Relaxed structures from a DFT study of Cl substituting for Al at the coincidence interface of Al-terminated θ-CuAl2(001) with two sheets of graphene

They can include metastable forms and reference structures, such as a clean host or a free molecule. Learned potentials proposed many of the starting structures, and made any amorphous part.

A periodic cell (Al63ClCu32), relaxed in r2SCAN+rVV10:
96
Lattice="11.9776 0 0 0 11.9776 0 0 0 9.5793" pbc="T T T"
Al 8.049 0.963 0
Al 3.976 5.014 0.008
Al 2.046 6.947 0.009
Al 6.968 9.937 0
Al 9.972 11.019 -0.001
Cl 0.415 3.378 0.98
Cu 3.187 2.968 1.212
Cu 9.003 3.014 1.197
Cu 6.012 5.998 1.199
Cu 0.003 6.151 1.213
Cu 3.029 8.983 1.201
Cu 9.006 9.001 1.2
Cu 0.047 11.971 1.196
Cu 6.038 11.973 1.2
Al 4.034 0.929 2.416
Al 9.952 0.942 2.423
Al 6.997 2.04 2.406
Al 5.129 3.965 2.437
Al 8.031 5.066 2.39
Al 4.075 7.042 2.421
Al 9.943 6.998 2.422
Al 6.976 8.048 2.402
Al 1.003 8.091 2.442
Al 5.085 9.946 2.402
Al 11.048 9.961 2.401
Al 2.099 11.001 2.399
Al 8.066 11.031 2.401
Al 1.323 1.747 2.462
Al 10.757 4.289 2.462
Al 2.218 5.181 2.507
Cu 0.043 0.029 3.6
Cu 6.049 0.011 3.599
Cu 3.057 3.029 3.601
Cu 9.042 3.012 3.602
Cu 0.066 6.02 3.604
Cu 6.046 6.014 3.612
Cu 3.049 9.012 3.613
Cu 9.023 9.013 3.6
Al 8.081 0.975 4.79
Al 5.092 2.053 4.794
Al 11.116 2.105 4.805
Al 1.032 3.993 4.798
Al 6.983 3.961 4.798
Al 4 5.051 4.816
Al 2.085 6.965 4.822
Al 8.052 6.988 4.809
Al 5.1 8.062 4.819
Al 11.067 8.055 4.799
Al 0.996 9.951 4.802
Al 6.987 9.955 4.791
Al 4.022 11.022 4.806
Al 9.985 11.049 4.789
Al 2.139 0.94 4.9
Al 9.953 5.112 4.903
Cu 0.056 0.024 5.984
Cu 6.045 0.011 5.988
Cu 3.058 3.02 6.008
Cu 9.035 3.026 5.985
Cu 0.055 6.023 6.01
Cu 6.014 6.004 5.997
Cu 3.042 8.983 5.999
Cu 9.022 9.009 5.988
Al 9.955 0.945 7.093
Al 4.019 0.945 7.18
Al 7.005 2.046 7.173
Al 1.012 2.076 7.185
Al 5.094 3.943 7.19
Al 11.088 3.979 7.189
Al 8.048 5.054 7.194
Al 3.938 6.905 7.184
Al 9.959 6.986 7.183
Al 6.973 8.041 7.185
Al 0.977 8.057 7.191
Al 5.081 9.937 7.183
Al 11.059 9.97 7.175
Al 2.084 11.019 7.191
Al 8.06 11.03 7.17
Al 1.998 4.966 7.326
Cu 0.054 0.027 8.376
Cu 3.087 2.948 8.399
Cu 9.035 3.024 8.376
Cu 5.99 5.994 8.381
Cu 11.959 6.051 8.401
Cu 3.028 8.958 8.382
Cu 9.003 9.019 8.375
Cu 6.05 11.971 8.375
Al 2.175 0.872 9.517
Al 10.84 1.833 9.525
Al 9.885 5.143 9.521
Al 5.14 2.026 9.562
Al 6.983 3.977 9.576
Al 8.003 6.997 9.573
Al 5.067 8.033 9.569
Al 11.038 8.103 9.554
Al 1.009 9.952 9.574
Al 4.034 10.973 9.573

A periodic cell (Al63ClCu32), relaxed in r2SCAN+rVV10:
96
Lattice="11.9776 0 0 0 11.9776 0 0 0 9.5793" pbc="T T T"
Al 8.019 0.955 0.025
Al 6.954 3.964 0.024
Al 3.944 5.005 0.019
Al 2.013 6.938 0.012
Al 7.969 6.99 0.026
Al 5.038 8.021 0.031
Al 11.008 8.097 0.049
Al 0.979 9.943 0.022
Al 6.938 9.927 0.021
Al 4.003 10.966 0.026
Al 9.94 11.009 0.024
Al 2.144 0.865 0.086
Al 10.816 1.825 0.072
Al 5.109 2.016 0.052
Al 9.855 5.137 0.075
Cu 0.023 0.016 1.225
Cu 3.058 2.938 1.208
Cu 9.008 3.017 1.223
Cu 5.961 5.983 1.222
Cu 11.929 6.046 1.205
Cu 2.997 8.948 1.219
Cu 8.97 9.009 1.227
Cu 6.022 11.959 1.227
Al 1.963 4.949 2.282
Al 3.99 0.938 2.421
Al 6.974 2.037 2.422
Al 0.985 2.065 2.415
Al 5.062 3.931 2.414
Al 11.061 3.969 2.417
Al 8.017 5.046 2.413
Al 3.901 6.886 2.424
Al 9.93 6.978 2.42
Al 0.942 8.049 2.414
Al 6.939 8.033 2.42
Al 5.049 9.931 2.419
Al 11.023 9.963 2.426
Al 2.056 11.01 2.412
Al 8.027 11.016 2.429
Al 9.924 0.938 2.5
Cu 0.023 0.017 3.615
Cu 6.013 0.003 3.615
Cu 3.026 3.008 3.6
Cu 9.002 3.015 3.615
Cu 0.019 6.013 3.596
Cu 5.979 5.995 3.603
Cu 3.008 8.971 3.6
Cu 8.989 8.999 3.615
Al 2.106 0.925 4.705
Al 9.916 5.1 4.701
Al 8.05 0.962 4.813
Al 5.058 2.043 4.811
Al 11.078 2.094 4.793
Al 0.993 3.985 4.81
Al 6.946 3.951 4.799
Al 3.967 5.04 4.785
Al 2.051 6.955 4.782
Al 8.013 6.979 4.798
Al 11.034 8.045 4.806
Al 5.067 8.052 4.781
Al 0.964 9.94 4.796
Al 6.954 9.945 4.81
Al 3.988 11.011 4.795
Al 9.952 11.04 4.813
Cu 0.01 0.018 5.998
Cu 6.014 0.001 6.003
Cu 3.019 3.019 6.005
Cu 9.002 3.001 5.998
Cu 0.031 6.01 6.003
Cu 6.011 6.002 5.991
Cu 3.015 9 5.987
Cu 8.989 9.003 6.002
Al 1.286 1.735 7.144
Al 10.734 4.266 7.136
Al 2.186 5.176 7.099
Al 3.997 0.913 7.19
Al 9.922 0.935 7.18
Al 6.96 2.032 7.199
Al 5.09 3.962 7.164
Al 7.998 5.056 7.205
Al 4.043 7.032 7.181
Al 9.905 6.983 7.184
Al 6.943 8.035 7.2
Al 0.973 8.079 7.163
Al 5.052 9.933 7.196
Al 11.021 9.95 7.199
Al 2.061 10.987 7.199
Al 8.033 11.024 7.2
Cu 3.153 2.958 8.396
Cu 8.973 3.005 8.4
Cu 5.98 5.986 8.403
Cu 11.944 6.14 8.393
Cu 3 8.973 8.4
Cu 8.977 8.991 8.402
Cu 0.014 11.961 8.402
Cu 6.005 11.964 8.403
Cl 0.393 3.377 8.64

A periodic cell (Al60C80Cu30), relaxed in r2SCAN+rVV10 with the first 58 atoms held:
170
Lattice="5.9905 5.9905 0 -11.981 5.9905 0 -0.4196 -0.4196 19.7198" pbc="T T T"
C -1.664 1.918 14.944
C -3.055 2.309 14.935
C 0.729 2.502 14.941
C -0.66 2.914 14.92
C -5.859 3.106 14.927
C -7.25 3.51 14.918
C -1.061 4.307 14.917
C -2.451 4.716 14.935
C -7.655 4.902 14.927
C -9.041 5.315 14.938
C -0.06 5.302 14.94
C -5.254 5.507 14.93
C 3.722 5.499 14.941
C 2.335 5.91 14.925
C -2.864 6.102 14.932
C -4.255 6.506 14.918
C -9.45 6.704 14.92
C -10.841 7.105 14.925
C 1.934 7.302 14.92
C -8.452 7.706 14.935
C 0.545 7.71 14.938
C -4.659 7.897 14.932
C -6.044 8.309 14.935
C -2.257 8.504 14.942
C -8.843 9.097 14.944
C -6.454 9.7 14.917
C -7.846 10.1 14.92
C -5.459 10.701 14.94
C -1.261 0.516 14.996
C 1.737 3.51 14.996
C -3.456 3.708 14.985
C -4.858 4.113 14.963
C 1.332 4.911 14.953
C -6.648 5.902 14.963
C -11.84 6.102 14.953
C -0.46 6.701 14.998
C -1.862 7.109 14.981
C -7.053 7.305 14.985
C -3.652 8.898 14.981
C -4.059 10.301 14.998
Cu -1.098 0.675 17.244
Cu 1.895 3.673 17.244
Cu -3.962 3.789 17.232
Cu -6.971 6.799 17.232
Cu -0.973 6.787 17.231
Cu -3.974 9.788 17.231
Al -3.086 1.701 18.49
Al -6.033 2.825 18.484
Al -0.11 2.755 18.494
Al -7.935 4.728 18.484
Al -1.942 4.727 18.488
Al 3.975 4.66 18.494
Al -10.982 5.792 18.486
Al -4.933 5.828 18.483
Al 1.022 5.769 18.486
Al -9.06 7.675 18.49
Al -3.031 7.73 18.478
Al -6.034 8.819 18.488
Al 1.435 2.11 1.113
Al -1.546 3.215 1.1
Al -5.63 5.134 1.088
Al 0.342 5.12 1.11
Al -8.629 6.228 1.1
Al -2.637 6.23 1.1
Al 3.329 6.204 1.113
Al -4.531 8.126 1.101
Al 1.459 8.123 1.099
Al -7.544 9.213 1.1
Al -1.533 9.226 1.106
Al -5.644 11.105 1.11
Cu -0.608 1.169 2.301
Cu -3.587 4.178 2.284
Cu 2.389 4.162 2.301
Cu -6.583 7.174 2.285
Cu -0.59 7.172 2.287
Cu -3.589 10.171 2.289
Al -2.63 2.141 3.477
Al -5.62 3.212 3.471
Al 0.363 3.199 3.493
Al -7.549 5.143 3.473
Al -1.555 5.139 3.473
Al 4.42 5.134 3.492
Al -10.55 6.205 3.48
Al -4.554 6.207 3.465
Al 1.435 6.201 3.479
Al -8.62 8.131 3.479
Al -2.626 8.136 3.467
Al -5.623 9.205 3.474
Cu -0.6 1.174 4.701
Cu -3.59 4.175 4.677
Cu 2.394 4.17 4.702
Cu -6.586 7.171 4.68
Cu -0.597 7.171 4.681
Cu -3.59 10.164 4.684
Al -4.536 2.124 5.836
Al -1.542 3.228 5.847
Al -5.643 5.12 5.83
Al 0.345 5.125 5.849
Al -8.638 6.224 5.841
Al -2.647 6.222 5.833
Al -4.539 8.115 5.836
Al -7.532 9.216 5.849
Al -1.538 9.219 5.839
Al 1.446 2.127 5.866
Al 3.346 6.216 5.866
Al -5.639 11.109 5.851
Cu -3.594 4.174 7.12
Cu -6.587 7.167 7.127
Cu -0.6 7.175 7.127
Cu -3.585 10.161 7.13
Cu -0.597 1.181 7.161
Cu 2.399 4.175 7.16
Al -2.688 2.105 8.097
Al -5.659 3.251 8.091
Al 0.293 3.287 8.096
Al -7.5 5.094 8.089
Al -1.546 5.125 8.108
Al 4.504 5.068 8.099
Al -10.494 6.237 8.107
Al -4.519 6.238 8.086
Al 1.468 6.257 8.103
Al -8.662 8.078 8.101
Al -2.685 8.077 8.078
Al -5.64 9.218 8.11
C -1.276 0.606 11.62
C -2.669 1.009 11.618
C 1.119 1.206 11.614
C -0.273 1.609 11.618
C 2.122 2.209 11.617
C -3.073 2.402 11.61
C -4.467 2.807 11.61
C -0.677 3.002 11.617
C -2.07 3.406 11.611
C -7.267 3.601 11.626
C 1.719 3.601 11.62
C -8.659 4.005 11.619
C 0.326 4.005 11.618
C -4.871 4.2 11.619
C 4.115 4.2 11.614
C -6.264 4.604 11.627
C 2.723 4.604 11.618
C -2.475 4.799 11.607
C -3.868 5.204 11.614
C 5.119 5.204 11.616
C -9.063 5.398 11.61
C -0.078 5.398 11.613
C -10.457 5.803 11.607
C -1.471 5.803 11.607
C -6.667 5.997 11.62
C 2.319 5.996 11.615
C -8.06 6.401 11.611
C 0.925 6.401 11.608
C -4.272 6.596 11.619
C -5.664 7 11.616
C -1.876 7.196 11.618
C -3.268 7.6 11.624
C -8.466 7.794 11.609
C 0.52 7.795 11.609
C -0.872 8.199 11.618
C -6.069 8.393 11.608
C -7.462 8.798 11.61
C -3.672 8.992 11.619
C -5.065 9.397 11.608
C -5.47 10.79 11.612
Cu -1.041 0.731 19.621
Cu 1.951 3.729 19.622
Cu -3.998 3.766 19.606
Cu -6.994 6.763 19.605
Cu -1.005 6.763 19.61
Cu -3.997 9.756 19.61

A periodic cell (Al59C80ClCu30), relaxed in r2SCAN+rVV10 with the first 58 atoms held:
170
Lattice="5.9905 5.9905 0 -11.981 5.9905 0 -0.4196 -0.4196 19.7198" pbc="T T T"
C -1.664 1.918 14.944
C -3.055 2.309 14.935
C 0.729 2.502 14.941
C -0.66 2.914 14.92
C -5.859 3.106 14.927
C -7.25 3.51 14.918
C -1.061 4.307 14.917
C -2.451 4.716 14.936
C -7.655 4.902 14.927
C -9.041 5.315 14.938
C -0.06 5.302 14.94
C -5.254 5.507 14.93
C 3.722 5.499 14.941
C 2.335 5.91 14.925
C -2.864 6.102 14.932
C -4.254 6.506 14.918
C -9.45 6.704 14.92
C -10.842 7.105 14.925
C 1.934 7.302 14.92
C -8.452 7.706 14.935
C 0.545 7.71 14.938
C -4.659 7.897 14.932
C -6.044 8.309 14.936
C -2.257 8.504 14.942
C -8.843 9.097 14.944
C -6.454 9.7 14.917
C -7.846 10.1 14.92
C -5.459 10.701 14.94
C -1.261 0.516 14.996
C 1.737 3.51 14.996
C -3.456 3.708 14.985
C -4.858 4.113 14.963
C 1.332 4.911 14.953
C -6.648 5.902 14.963
C -11.84 6.102 14.953
C -0.46 6.701 14.998
C -1.862 7.109 14.981
C -7.053 7.305 14.985
C -3.652 8.898 14.981
C -4.059 10.301 14.998
Cu -1.098 0.675 17.244
Cu 1.895 3.673 17.244
Cu -3.961 3.789 17.232
Cu -6.971 6.799 17.232
Cu -0.973 6.787 17.231
Cu -3.974 9.788 17.231
Al -3.086 1.701 18.49
Al -6.033 2.825 18.484
Al -0.11 2.755 18.494
Al -7.935 4.728 18.484
Al -1.942 4.727 18.487
Al 3.975 4.66 18.494
Al -10.982 5.792 18.486
Al -4.933 5.828 18.483
Al 1.022 5.769 18.486
Al -9.06 7.675 18.49
Al -3.03 7.73 18.478
Al -6.034 8.819 18.487
Al 1.442 2.109 1.093
Al -1.548 3.211 1.088
Al -5.629 5.133 1.077
Al 0.338 5.115 1.096
Al -8.628 6.232 1.086
Al -2.64 6.236 1.085
Al 3.328 6.211 1.091
Al -4.526 8.124 1.084
Al 1.464 8.125 1.085
Al -7.547 9.213 1.089
Al -1.534 9.226 1.093
Al -5.645 11.098 1.094
Cu -0.602 1.165 2.274
Cu -3.585 4.18 2.27
Cu 2.385 4.168 2.274
Cu -6.58 7.176 2.272
Cu -0.586 7.177 2.259
Cu -3.583 10.175 2.261
Al -5.612 3.223 3.445
Al -7.536 5.149 3.45
Al -1.559 5.152 3.45
Al -10.537 6.216 3.45
Al -4.553 6.207 3.444
Al 1.449 6.214 3.449
Al -2.64 8.122 3.449
Al -5.608 9.203 3.448
Al -2.626 2.144 3.456
Al 0.353 3.213 3.455
Al 4.433 5.122 3.454
Al -8.617 8.136 3.458
Cu -0.585 7.171 4.64
Cu -3.589 10.177 4.645
Cu -0.596 1.172 4.655
Cu -3.586 4.176 4.667
Cu 2.393 4.173 4.656
Cu -6.585 7.176 4.668
Al -1.474 9.282 5.724
Al -4.528 2.11 5.798
Al 1.445 2.139 5.816
Al -1.506 3.217 5.801
Al 0.373 5.124 5.8
Al -8.649 6.233 5.803
Al -2.641 6.226 5.788
Al 3.359 6.213 5.815
Al -4.534 8.119 5.79
Al -7.544 9.25 5.804
Al -5.638 11.135 5.804
Al -5.559 5.207 5.926
Cu -0.591 1.208 7.109
Cu -3.543 4.138 7.074
Cu 2.428 4.179 7.107
Cu -6.626 7.217 7.079
Cu -0.597 7.167 7.077
Cu -3.595 10.162 7.084
Al -2.674 8.086 7.873
Al -1.418 5.023 8.004
Al -5.743 9.336 8.011
Al -2.69 2.098 8.082
Al -5.656 3.245 8.052
Al 0.424 3.21 8.118
Al -7.506 5.1 8.053
Al 4.429 5.194 8.121
Al -10.518 6.231 8.091
Al 1.458 6.227 8.088
Al -8.662 8.078 8.088
Cl -3.937 6.804 9.062
C -1.298 0.597 11.659
C -2.691 1 11.658
C 1.097 1.197 11.652
C -0.295 1.601 11.657
C 2.101 2.199 11.656
C -3.096 2.394 11.666
C -4.489 2.799 11.669
C -0.7 2.994 11.667
C -2.093 3.398 11.681
C -7.288 3.593 11.693
C 1.697 3.592 11.659
C -8.681 3.995 11.694
C 0.303 3.997 11.667
C -4.892 4.193 11.712
C 4.094 4.19 11.662
C -6.285 4.595 11.703
C 2.701 4.595 11.656
C -2.498 4.791 11.724
C 5.097 5.194 11.663
C -9.085 5.388 11.661
C -0.101 5.39 11.677
C -10.479 5.793 11.654
C -1.494 5.794 11.715
C -6.688 5.988 11.709
C 2.297 5.988 11.654
C -8.081 6.391 11.667
C 0.903 6.393 11.657
C -1.899 7.188 11.749
C -8.486 7.785 11.661
C 0.498 7.786 11.663
C -0.896 8.19 11.695
C -6.09 8.383 11.717
C -7.482 8.788 11.675
C -3.693 8.981 11.745
C -5.086 9.386 11.71
C -5.491 10.78 11.672
C -3.89 5.196 11.77
C -4.294 6.587 11.827
C -5.685 6.99 11.765
C -3.29 7.591 11.811
Cu -1.037 0.729 19.608
Cu 1.949 3.733 19.609
Cu -3.998 3.768 19.595
Cu -6.993 6.763 19.595
Cu -1.003 6.764 19.595
Cu -3.996 9.757 19.595

A periodic cell (Al59C80ClCu30), relaxed in r2SCAN+rVV10 with the first 58 atoms held:
170
Lattice="5.9905 5.9905 0 -11.981 5.9905 0 -0.4196 -0.4196 19.7198" pbc="T T T"
C -1.664 1.918 14.944
C -3.055 2.309 14.935
C 0.729 2.502 14.941
C -0.66 2.914 14.92
C -5.859 3.106 14.927
C -7.25 3.51 14.918
C -1.061 4.307 14.917
C -2.451 4.716 14.936
C -7.655 4.902 14.927
C -9.041 5.315 14.938
C -0.06 5.302 14.94
C -5.254 5.507 14.93
C 3.722 5.499 14.941
C 2.335 5.91 14.925
C -2.864 6.102 14.932
C -4.254 6.506 14.918
C -9.45 6.704 14.92
C -10.842 7.105 14.925
C 1.934 7.302 14.92
C -8.452 7.706 14.935
C 0.545 7.71 14.938
C -4.659 7.897 14.932
C -6.044 8.309 14.936
C -2.257 8.504 14.942
C -8.843 9.097 14.944
C -6.454 9.7 14.917
C -7.846 10.1 14.92
C -5.459 10.701 14.94
C -1.261 0.516 14.996
C 1.737 3.51 14.996
C -3.456 3.708 14.985
C -4.858 4.113 14.963
C 1.332 4.911 14.953
C -6.648 5.902 14.963
C -11.84 6.102 14.953
C -0.46 6.701 14.998
C -1.862 7.109 14.981
C -7.053 7.305 14.985
C -3.652 8.898 14.981
C -4.059 10.301 14.998
Cu -1.098 0.675 17.244
Cu 1.895 3.673 17.244
Cu -3.961 3.789 17.232
Cu -6.971 6.799 17.232
Cu -0.973 6.787 17.231
Cu -3.974 9.788 17.231
Al -3.086 1.701 18.49
Al -6.033 2.825 18.484
Al -0.11 2.755 18.494
Al -7.935 4.728 18.484
Al -1.942 4.727 18.487
Al 3.975 4.66 18.494
Al -10.982 5.792 18.486
Al -4.933 5.828 18.483
Al 1.022 5.769 18.486
Al -9.06 7.675 18.49
Al -3.03 7.73 18.478
Al -6.034 8.819 18.487
Al 1.438 2.105 1.092
Al -1.544 3.221 1.083
Al -5.628 5.134 1.076
Al 0.347 5.12 1.099
Al -8.632 6.228 1.085
Al -2.638 6.231 1.084
Al 3.325 6.207 1.093
Al -4.526 8.121 1.086
Al 1.46 8.119 1.086
Al -7.538 9.217 1.085
Al -1.532 9.227 1.094
Al -5.64 11.109 1.098
Cu -0.612 1.174 2.273
Cu -3.591 4.176 2.257
Cu 2.396 4.158 2.274
Cu -6.585 7.171 2.258
Cu -0.591 7.171 2.274
Cu -3.589 10.17 2.274
Al -2.639 2.133 3.449
Al -5.631 3.208 3.448
Al -7.553 5.133 3.445
Al -1.567 5.143 3.448
Al -4.535 6.223 3.449
Al -2.623 8.139 3.447
Al 0.355 3.215 3.454
Al 4.436 5.122 3.455
Al -10.551 6.205 3.457
Al 1.435 6.198 3.458
Al -8.628 8.12 3.451
Al -5.614 9.192 3.452
Cu -3.587 4.166 4.64
Cu -6.591 7.172 4.641
Cu -0.599 1.179 4.655
Cu 2.401 4.171 4.656
Cu -0.592 7.167 4.67
Cu -3.591 10.168 4.67
Al -5.705 5.056 5.718
Al -4.519 2.118 5.8
Al 1.438 2.134 5.815
Al -1.539 3.204 5.8
Al 0.363 5.091 5.806
Al -8.641 6.241 5.801
Al -2.645 6.223 5.791
Al 3.353 6.206 5.816
Al -4.535 8.117 5.794
Al -7.553 9.218 5.8
Al -5.671 11.122 5.805
Al -1.622 9.133 5.932
Cu -0.599 1.154 7.108
Cu -3.583 4.178 7.076
Cu 2.376 4.173 7.107
Cu -0.553 7.124 7.079
Cu -6.583 7.175 7.08
Cu -3.635 10.204 7.081
Al -4.512 6.246 7.876
Al -1.436 5.003 8.008
Al -7.504 5.099 8.049
Al -5.76 9.318 8.008
Al -2.655 2.118 8.085
Al -5.653 3.246 8.054
Al 0.375 3.158 8.12
Al 4.38 5.142 8.119
Al -10.485 6.251 8.089
Al 1.481 6.262 8.089
Al -8.643 8.113 8.088
Cl -3.228 7.509 9.063
C -1.234 0.637 11.66
C -2.627 1.04 11.657
C 1.162 1.236 11.656
C -0.231 1.64 11.659
C 2.165 2.239 11.656
C -3.031 2.434 11.657
C -4.426 2.839 11.662
C -0.636 3.033 11.667
C -2.028 3.438 11.672
C -7.225 3.631 11.708
C 1.761 3.632 11.662
C -8.618 4.034 11.719
C 0.368 4.037 11.671
C -4.829 4.232 11.688
C 4.158 4.23 11.662
C -6.222 4.634 11.691
C 2.765 4.635 11.659
C -2.433 4.831 11.709
C -3.826 5.236 11.73
C 5.161 5.234 11.666
C -9.021 5.427 11.672
C -0.037 5.43 11.689
C -10.414 5.833 11.665
C -1.43 5.835 11.731
C -6.624 6.027 11.687
C 2.361 6.028 11.658
C -8.018 6.43 11.66
C 0.967 6.432 11.67
C -5.62 7.03 11.727
C -8.422 7.825 11.654
C 0.561 7.826 11.675
C -0.832 8.228 11.723
C -6.025 8.423 11.704
C -7.418 8.828 11.668
C -5.021 9.426 11.723
C -5.426 10.819 11.682
C -4.229 6.627 11.792
C -1.834 7.227 11.788
C -3.226 7.63 11.837
C -3.63 9.022 11.781
Cu -1.044 0.733 19.608
Cu 1.953 3.727 19.609
Cu -3.998 3.765 19.591
Cu -6.995 6.763 19.591
Cu -1.005 6.763 19.599
Cu -3.997 9.754 19.599

A periodic cell (Al59C80ClCu30), relaxed in r2SCAN+rVV10 with the first 58 atoms held:
170
Lattice="5.9905 5.9905 0 -11.981 5.9905 0 -0.4196 -0.4196 19.7198" pbc="T T T"
C -1.664 1.918 14.944
C -3.055 2.309 14.935
C 0.729 2.502 14.941
C -0.66 2.914 14.92
C -5.859 3.106 14.927
C -7.25 3.51 14.918
C -1.061 4.307 14.917
C -2.451 4.716 14.936
C -7.655 4.902 14.927
C -9.041 5.315 14.938
C -0.06 5.302 14.94
C -5.254 5.507 14.93
C 3.722 5.499 14.941
C 2.335 5.91 14.925
C -2.864 6.102 14.932
C -4.254 6.506 14.918
C -9.45 6.704 14.92
C -10.842 7.105 14.925
C 1.934 7.302 14.92
C -8.452 7.706 14.935
C 0.545 7.71 14.938
C -4.659 7.897 14.932
C -6.044 8.309 14.936
C -2.257 8.504 14.942
C -8.843 9.097 14.944
C -6.454 9.7 14.917
C -7.846 10.1 14.92
C -5.459 10.701 14.94
C -1.261 0.516 14.996
C 1.737 3.51 14.996
C -3.456 3.708 14.985
C -4.858 4.113 14.963
C 1.332 4.911 14.953
C -6.648 5.902 14.963
C -11.84 6.102 14.953
C -0.46 6.701 14.998
C -1.862 7.109 14.981
C -7.053 7.305 14.985
C -3.652 8.898 14.981
C -4.059 10.301 14.998
Cu -1.098 0.675 17.244
Cu 1.895 3.673 17.244
Cu -3.961 3.789 17.232
Cu -6.971 6.799 17.232
Cu -0.973 6.787 17.231
Cu -3.974 9.788 17.231
Al -3.086 1.701 18.49
Al -6.033 2.825 18.484
Al -0.11 2.755 18.494
Al -7.935 4.728 18.484
Al -1.942 4.727 18.487
Al 3.975 4.66 18.494
Al -10.982 5.792 18.486
Al -4.933 5.828 18.483
Al 1.022 5.769 18.486
Al -9.06 7.675 18.49
Al -3.03 7.73 18.478
Al -6.034 8.819 18.487
Al 1.44 2.102 1.096
Al -1.54 3.217 1.086
Al -5.625 5.133 1.077
Al 0.346 5.123 1.097
Al -8.63 6.227 1.085
Al -2.642 6.23 1.083
Al 3.325 6.202 1.097
Al -4.531 8.12 1.085
Al 1.461 8.116 1.08
Al -7.542 9.212 1.089
Al -1.529 9.231 1.091
Al -5.641 11.103 1.095
Cu -0.61 1.162 2.27
Cu -3.58 4.17 2.259
Cu 2.39 4.158 2.285
Cu -6.584 7.17 2.274
Cu -0.594 7.175 2.263
Cu -3.592 10.164 2.261
Al -2.64 2.126 3.448
Al -5.628 3.222 3.437
Al -7.559 5.141 3.448
Al -1.543 5.125 3.439
Al -4.554 6.199 3.448
Al -2.635 8.12 3.438
Al 0.369 3.185 3.465
Al 4.417 5.119 3.461
Al -10.531 6.216 3.459
Al 1.434 6.197 3.455
Al -8.617 8.128 3.458
Al -5.631 9.193 3.451
Cu -3.583 4.17 4.637
Cu -0.596 7.169 4.639
Cu -3.586 10.146 4.643
Cu -0.607 1.169 4.655
Cu 2.393 4.168 4.685
Cu -6.584 7.162 4.672
Al -5.703 11.035 5.726
Al -4.548 2.129 5.794
Al 1.447 2.121 5.817
Al -1.562 3.224 5.795
Al -5.624 5.082 5.787
Al 0.315 5.13 5.801
Al -8.64 6.214 5.799
Al -2.635 6.202 5.796
Al 3.338 6.231 5.817
Al -4.519 8.1 5.798
Al -1.533 9.188 5.791
Al -7.618 9.124 5.946
Cu -0.597 1.186 7.099
Cu -3.613 4.167 7.078
Cu 2.35 4.215 7.102
Cu -6.542 7.11 7.082
Cu -0.601 7.141 7.085
Cu -3.573 10.156 7.08
Al -10.512 6.222 7.895
Al 0.196 3.358 8.011
Al -7.395 4.966 7.996
Al -2.663 2.132 8.085
Al -5.575 3.118 8.127
Al 4.497 5.079 8.053
Al -1.651 5.178 8.135
Al -4.509 6.238 8.076
Al 1.481 6.262 8.086
Al -2.654 8.087 8.069
Al -5.636 9.216 8.065
Cl -9.205 7.468 9.069
C -2.975 2.414 11.647
C -4.369 2.819 11.646
C -2.377 4.811 11.646
C -1.373 5.814 11.646
C 0.618 7.807 11.645
C -1.177 0.617 11.68
C -2.57 1.02 11.658
C -0.173 1.62 11.711
C -0.579 3.013 11.688
C -1.972 3.417 11.655
C -7.169 3.614 11.684
C 1.817 3.611 11.747
C -8.562 4.019 11.695
C 0.425 4.016 11.699
C -4.774 4.213 11.663
C -6.167 4.617 11.693
C 2.821 4.614 11.703
C -3.77 5.216 11.655
C 5.216 5.215 11.685
C -8.965 5.412 11.742
C 0.021 5.409 11.662
C -10.359 5.816 11.738
C -6.571 6.01 11.722
C 2.418 6.007 11.663
C 1.024 6.412 11.65
C -4.175 6.609 11.666
C -5.567 7.013 11.693
C -1.778 7.208 11.653
C -3.171 7.612 11.662
C -0.775 8.212 11.658
C -5.972 8.405 11.693
C -7.366 8.808 11.737
C -3.575 9.005 11.673
C -4.968 9.409 11.674
C -7.768 10.201 11.703
C -5.371 10.803 11.694
C 1.217 1.219 11.773
C 2.22 2.222 11.814
C -7.962 6.414 11.775
C -8.366 7.808 11.809
Cu -1.042 0.729 19.605
Cu 1.951 3.727 19.611
Cu -3.995 3.762 19.594
Cu -6.996 6.763 19.596
Cu -1.008 6.764 19.598
Cu -3.997 9.753 19.595
